Relaxed point defects in Bi14Te13S8 (R-3)

Each is one defect in a periodic cell, named by the atoms that it adds and removes. Nearby atoms may have rearranged, and its site needn't be the most stable one. Unless it was free, the lattice is the bulk crystal's, which may come from another functional.

Ge in place of one Bi atom (Bi27GeS16Te26, charge -1), loosely relaxed in r2SCAN+rVV10:
70
Lattice="-11.2059 0 0 -5.603 -9.7046 0 -5.603 -3.2349 20.4549" pbc="T T T"
Te -5.617 -9.64 0.017
S -4.698 -5.522 0.013
S -8.02 -2.83 0.028
S -4.01 -1.34 0.019
Bi -10.363 -8.689 1.725
Bi -13.563 -6.061 1.71
Bi -9.646 -4.713 1.711
Bi -5.608 -3.287 1.796
Ge -6.385 -7.349 1.898
Bi -1.659 -1.859 1.866
Bi -8.733 -0.477 1.875
S -11.209 -6.47 3.101
Te -7.936 -9.092 3.502
Te -15.29 -7.822 3.501
Te -7.261 -5.125 3.514
Te -3.23 -3.805 3.601
Te -10.419 -2.346 3.567
Te -6.27 -0.885 3.598
Te -12.856 -8.315 6.618
Te -8.792 -6.992 6.635
Te -4.928 -5.599 6.601
Te -11.963 -4.142 6.642
Te -7.955 -2.666 6.592
Te -3.873 -1.487 6.607
S -16.803 -9.722 7.123
Bi -10.418 -8.871 8.334
Bi -13.694 -5.969 8.341
Bi -9.52 -4.571 8.348
Bi -5.601 -3.233 8.409
Bi -14.477 -10.132 8.494
Bi -6.408 -7.477 8.493
Bi -12.739 -1.808 8.511
S -12.073 -10.64 10.19
S -8.031 -9.294 10.237
S -15.241 -7.814 10.241
Te -11.206 -6.47 10.224
S -7.168 -5.129 10.199
S -14.379 -3.644 10.207
S -10.338 -2.302 10.251
Bi -9.674 -11.131 11.931
Bi -16.004 -5.465 11.949
Bi -7.932 -2.813 11.941
Bi -16.806 -9.705 12.026
Bi -12.889 -8.369 12.098
Bi -8.716 -6.977 12.103
Bi -12.001 -4.066 12.104
S -5.608 -3.219 13.319
Te -18.533 -11.442 13.826
Te -14.453 -10.288 13.838
Te -10.449 -8.8 13.803
Te -17.478 -7.345 13.84
Te -13.621 -5.947 13.809
Te -9.563 -4.626 13.812
Te -19.182 -9.103 16.835
Te -16.144 -12.069 16.85
Te -11.958 -10.605 16.89
Te -15.078 -7.946 16.888
Te -7.216 -5.073 16.871
Te -14.394 -3.759 16.903
S -11.211 -6.488 17.373
Bi -13.695 -12.44 18.585
Bi -20.714 -11.016 18.6
Bi -16.793 -9.687 18.683
Bi -16.038 -5.598 18.652
Bi -12.011 -4.247 18.741
Bi -12.735 -8.289 18.773
Bi -8.876 -6.901 18.762
S -18.389 -11.585 20.434
S -14.438 -10.131 20.395
S -17.664 -7.409 20.412

Ge in place of one Bi atom (Bi27GeS16Te26, charge +1), relaxed in r2SCAN+rVV10:
70
Lattice="-11.2059 0 0 -5.603 -9.7046 0 -5.603 -3.2349 20.4549" pbc="T T T"
S -12.705 -8.373 0.023
S -12.089 -4.189 0.046
S -8.009 -2.781 0.064
S -4.025 -1.373 0.07
Te -5.758 -9.181 0.31
Bi -9.696 -4.789 1.635
Bi -10.397 -8.731 1.713
Bi -13.542 -6.071 1.702
Bi -5.514 -3.299 1.705
Bi -1.627 -1.955 1.896
Bi -8.695 -0.596 1.898
Ge -6.238 -7.785 2.559
S -11.218 -6.488 3.092
Te -7.162 -5.4 3.298
Te -3.215 -3.838 3.607
Te -10.366 -2.455 3.582
Te -6.283 -0.984 3.6
Te -7.989 -9.324 3.741
Te -15.104 -7.96 3.734
Te -12.834 -8.3 6.638
Te -8.792 -6.95 6.645
Te -4.943 -5.564 6.613
Te -7.949 -2.676 6.588
Te -3.888 -1.49 6.631
Te -11.971 -4.126 6.651
S -16.812 -9.698 7.113
Bi -10.391 -8.856 8.345
Bi -13.7 -5.946 8.343
Bi -9.525 -4.549 8.359
Bi -5.626 -3.227 8.439
Bi -14.488 -10.108 8.494
Bi -6.412 -7.464 8.495
Bi -12.732 -1.789 8.511
S -12.089 -10.609 10.191
S -8.046 -9.272 10.227
S -15.248 -7.829 10.231
Te -11.207 -6.455 10.222
S -7.178 -5.089 10.196
S -14.378 -3.634 10.206
S -10.352 -2.255 10.256
Bi -9.688 -11.116 11.923
Bi -7.939 -2.801 11.94
Bi -16.813 -9.685 12.023
Bi -16.004 -5.434 11.958
Bi -12.903 -8.353 12.074
Bi -8.723 -6.961 12.108
Bi -12.012 -4.049 12.096
S -5.616 -3.203 13.32
Te -18.548 -11.431 13.818
Te -14.462 -10.256 13.84
Te -10.468 -8.783 13.778
Te -17.479 -7.315 13.845
Te -13.627 -5.926 13.802
Te -9.571 -4.607 13.809
Te -16.129 -12.045 16.827
Te -19.232 -9.071 16.775
Te -12.01 -10.544 16.895
Te -7.186 -5.003 16.859
Te -14.404 -3.715 16.917
Te -15.113 -7.812 16.968
S -11.237 -6.492 17.378
Bi -13.723 -12.385 18.58
Bi -20.734 -10.924 18.565
Bi -16.049 -5.519 18.633
Bi -16.825 -9.71 18.651
Bi -8.895 -6.891 18.708
Bi -12.017 -4.229 18.742
Bi -12.731 -8.262 18.815
S -14.576 -10.157 20.331
S -10.237 -8.716 20.4

Ge in place of one Bi atom (Bi27GeS16Te26, atomic moments summing to 0.6 μB), loosely relaxed in r2SCAN+rVV10:
70
Lattice="-11.2059 0 0 -5.603 -9.7046 0 -5.603 -3.2349 20.4549" pbc="T T T"
S -4.764 -5.549 0.034
S -8.049 -2.831 0.02
S -4.052 -1.354 0.027
Te -0.028 -0.016 0.01
Bi -10.422 -8.705 1.722
Bi -13.554 -6.065 1.722
Bi -9.704 -4.678 1.713
Bi -5.622 -3.25 1.809
Bi -6.416 -7.308 1.886
Bi -1.712 -1.906 1.899
Bi -8.734 -0.515 1.877
S -11.233 -6.467 3.106
Te -8.048 -9.178 3.594
Te -15.185 -7.869 3.593
Te -7.351 -4.989 3.613
Te -3.282 -3.854 3.637
Te -10.461 -2.331 3.584
Te -6.293 -0.881 3.614
Te -12.76 -8.286 6.633
Te -11.895 -4.137 6.637
Te -7.934 -2.638 6.615
Te -3.849 -1.515 6.628
Te -4.959 -5.711 6.701
Te -8.532 -7.037 6.822
S -16.772 -9.57 7.168
Bi -13.633 -5.938 8.31
Bi -10.318 -8.879 8.358
Ge -6.16 -7.582 8.389
Bi -9.445 -4.575 8.377
Bi -5.587 -3.248 8.441
Bi -14.412 -10.09 8.504
Bi -12.689 -1.764 8.527
S -15.383 -7.8 10.136
S -12.035 -10.639 10.167
S -7.987 -9.295 10.234
Te -11.19 -6.461 10.21
S -14.329 -3.598 10.177
S -10.307 -2.274 10.237
S -7.158 -5.047 10.252
Bi -9.613 -11.085 11.893
Bi -16.007 -5.417 11.934
Bi -7.874 -2.816 11.923
Bi -16.783 -9.691 12.008
Bi -8.672 -6.93 12.031
Bi -12.887 -8.352 12.098
Bi -11.967 -4.041 12.081
S -5.572 -3.206 13.317
Te -18.516 -11.427 13.816
Te -14.438 -10.249 13.837
Te -10.43 -8.758 13.756
Te -17.47 -7.318 13.809
Te -13.605 -5.925 13.779
Te -9.538 -4.608 13.783
Te -16.153 -12.075 16.84
Te -19.197 -9.129 16.844
Te -11.98 -10.621 16.875
Te -15.11 -7.969 16.857
Te -7.264 -5.094 16.877
Te -14.419 -3.769 16.879
S -11.216 -6.494 17.358
Bi -13.713 -12.444 18.577
Bi -20.752 -11.053 18.587
Bi -16.83 -9.714 18.649
Bi -16.035 -5.653 18.589
Bi -12.752 -8.288 18.743
Bi -8.899 -6.897 18.746
Bi -12.033 -4.255 18.729
S -18.398 -11.607 20.436
S -14.406 -10.121 20.44
S -17.695 -7.411 20.439

Ge in place of one Bi atom (Bi27GeS16Te26, charge +1), relaxed in HSE06:
70
Lattice="-11.2059 0 0 -5.603 -9.7046 0 -5.603 -3.2349 20.4549" pbc="T T T"
S -12.698 -8.371 0.018
S -12.086 -4.203 0.047
S -7.993 -2.782 0.062
S -4.028 -1.381 0.074
Te -5.779 -9.125 0.35
Bi -9.7 -4.796 1.615
Bi -10.421 -8.742 1.683
Bi -13.529 -6.059 1.681
Bi -5.502 -3.287 1.694
Bi -1.608 -1.947 1.896
Bi -8.708 -0.604 1.89
Ge -6.238 -7.804 2.565
S -11.215 -6.489 3.04
Te -7.142 -5.428 3.237
Te -10.364 -2.455 3.55
Te -3.2 -3.825 3.563
Te -6.299 -0.983 3.565
Te -8.006 -9.333 3.71
Te -15.101 -7.957 3.704
Te -7.953 -2.656 6.646
Te -12.846 -8.299 6.679
Te -8.789 -6.962 6.698
Te -4.932 -5.571 6.658
Te -11.976 -4.118 6.698
Te -3.895 -1.484 6.667
S -16.818 -9.694 7.166
Bi -10.401 -8.852 8.361
Bi -13.69 -5.951 8.359
Bi -9.528 -4.551 8.368
Bi -5.623 -3.228 8.443
Bi -14.494 -10.101 8.522
Bi -6.409 -7.465 8.518
Bi -12.742 -1.783 8.533
S -12.09 -10.613 10.192
S -8.043 -9.269 10.232
S -15.241 -7.832 10.238
Te -11.207 -6.452 10.227
S -7.186 -5.082 10.199
S -14.377 -3.636 10.212
S -10.348 -2.259 10.261
Bi -9.68 -11.119 11.908
Bi -16.011 -5.434 11.939
Bi -7.933 -2.798 11.922
Bi -16.81 -9.683 12.016
Bi -12.892 -8.354 12.065
Bi -8.732 -6.955 12.096
Bi -12.011 -4.048 12.083
S -5.609 -3.205 13.273
Te -10.455 -8.787 13.743
Te -13.632 -5.928 13.747
Te -18.54 -11.424 13.783
Te -14.463 -10.259 13.797
Te -17.489 -7.318 13.807
Te -9.57 -4.6 13.765
Te -19.253 -9.078 16.806
Te -16.118 -12.05 16.859
Te -12.014 -10.542 16.93
Te -7.177 -5.004 16.892
Te -15.116 -7.807 16.992
Te -14.395 -3.711 16.955
S -11.236 -6.498 17.423
Bi -13.716 -12.39 18.585
Bi -20.75 -10.922 18.569
Bi -16.036 -5.536 18.615
Bi -16.828 -9.721 18.654
Bi -8.898 -6.904 18.721
Bi -12.734 -8.257 18.82
Bi -12.014 -4.23 18.758
S -14.602 -10.155 20.316
S -10.229 -8.703 20.387

Ge in place of one Bi atom (Bi27GeS16Te26, atomic moments summing to 0.6 μB), relaxed in HSE06:
70
Lattice="-11.2059 0 0 -5.603 -9.7046 0 -5.603 -3.2349 20.4549" pbc="T T T"
S -12.757 -8.364 0.011
S -4.683 -5.543 0.024
S -12.072 -4.173 0.017
Te -5.648 -9.527 0.119
S -8.014 -2.812 0.066
S -4.014 -1.365 0.065
Bi -10.379 -8.718 1.709
Bi -13.542 -6.06 1.704
Bi -9.668 -4.75 1.685
Bi -5.564 -3.29 1.778
Bi -1.639 -1.911 1.879
Bi -8.711 -0.548 1.885
Ge -6.301 -7.528 2.129
S -11.203 -6.487 3.067
Te -7.216 -5.244 3.408
Te -7.94 -9.156 3.531
Te -15.235 -7.877 3.544
Te -3.223 -3.817 3.585
Te -10.394 -2.395 3.552
Te -6.279 -0.932 3.583
Te -7.955 -2.661 6.639
Te -12.861 -8.303 6.669
Te -8.788 -6.969 6.684
Te -4.93 -5.573 6.652
Te -11.976 -4.12 6.691
Te -3.886 -1.471 6.657
S -16.815 -9.7 7.169
Bi -10.419 -8.846 8.356
Bi -13.688 -5.952 8.361
Bi -9.531 -4.56 8.365
Bi -5.613 -3.22 8.429
Bi -14.491 -10.108 8.52
Bi -6.412 -7.461 8.516
Bi -12.746 -1.785 8.533
S -12.083 -10.613 10.189
S -8.044 -9.272 10.234
S -15.242 -7.823 10.238
Te -11.209 -6.454 10.225
S -7.181 -5.1 10.201
S -14.382 -3.634 10.21
S -10.346 -2.274 10.257
Bi -9.677 -11.118 11.915
Bi -16.012 -5.443 11.939
Bi -7.938 -2.795 11.918
Bi -16.811 -9.686 12.019
Bi -12.886 -8.348 12.079
Bi -8.732 -6.954 12.094
Bi -12.009 -4.057 12.084
S -5.613 -3.206 13.271
Te -18.535 -11.43 13.789
Te -14.46 -10.263 13.798
Te -10.451 -8.789 13.758
Te -17.49 -7.324 13.806
Te -13.636 -5.929 13.762
Te -9.567 -4.594 13.769
Te -16.133 -12.066 16.899
Te -19.197 -9.102 16.87
Te -7.217 -5.064 16.943
Te -11.989 -10.586 16.956
Te -15.091 -7.882 16.982
Te -14.387 -3.755 16.965
S -11.222 -6.51 17.453
Bi -13.699 -12.429 18.621
Bi -20.727 -10.997 18.611
Bi -16.796 -9.713 18.69
Bi -16.045 -5.557 18.676
Bi -12.74 -8.294 18.832
Bi -8.891 -6.928 18.787
Bi -12.01 -4.252 18.779
S -14.498 -10.154 20.393

Ge in place of one Bi atom (Bi27GeS16Te26, charge -1), relaxed in HSE06:
70
Lattice="-11.2059 0 0 -5.603 -9.7046 0 -5.603 -3.2349 20.4549" pbc="T T T"
Te -5.616 -9.649 0.018
S -4.691 -5.517 0.009
S -8.019 -2.827 0.028
S -4.004 -1.346 0.015
Bi -10.353 -8.697 1.711
Bi -13.57 -6.064 1.697
Bi -9.632 -4.714 1.697
Bi -5.607 -3.292 1.792
Ge -6.377 -7.353 1.878
Bi -1.657 -1.848 1.857
Bi -8.743 -0.469 1.863
S -11.2 -6.473 3.044
Te -7.918 -9.082 3.471
Te -15.308 -7.828 3.479
Te -7.249 -5.146 3.492
Te -10.423 -2.339 3.518
Te -3.235 -3.806 3.558
Te -6.282 -0.892 3.551
Te -4.921 -5.598 6.637
Te -7.963 -2.66 6.646
Te -12.849 -8.32 6.666
Te -8.783 -6.986 6.673
Te -11.972 -4.137 6.682
Te -3.889 -1.491 6.653
S -16.806 -9.719 7.173
Bi -10.417 -8.859 8.349
Bi -13.685 -5.975 8.354
Bi -9.53 -4.58 8.36
Bi -5.605 -3.238 8.414
Bi -14.481 -10.131 8.513
Bi -6.406 -7.472 8.51
Bi -12.747 -1.804 8.527
S -12.073 -10.641 10.185
S -8.032 -9.291 10.235
S -15.237 -7.82 10.239
Te -11.205 -6.471 10.22
S -7.172 -5.124 10.198
S -14.379 -3.646 10.205
S -10.337 -2.303 10.25
Bi -9.667 -11.135 11.912
Bi -16.004 -5.47 11.929
Bi -7.93 -2.811 11.919
Bi -16.804 -9.703 12.017
Bi -12.877 -8.362 12.08
Bi -8.728 -6.968 12.085
Bi -11.999 -4.079 12.086
S -5.605 -3.224 13.264
Te -18.523 -11.446 13.789
Te -14.452 -10.287 13.794
Te -10.439 -8.803 13.761
Te -17.487 -7.344 13.803
Te -13.628 -5.956 13.769
Te -9.562 -4.617 13.773
Te -16.134 -12.075 16.887
Te -11.971 -10.595 16.925
Te -19.179 -9.108 16.885
Te -15.084 -7.94 16.927
Te -7.218 -5.08 16.92
Te -14.376 -3.741 16.942
S -11.221 -6.489 17.423
Bi -13.683 -12.44 18.602
Bi -20.73 -11.022 18.614
Bi -16.788 -9.692 18.685
Bi -16.036 -5.577 18.667
Bi -12.745 -8.288 18.791
Bi -8.885 -6.909 18.779
Bi -12.009 -4.246 18.757
S -18.392 -11.578 20.435
S -14.452 -10.129 20.39
S -17.663 -7.408 20.407
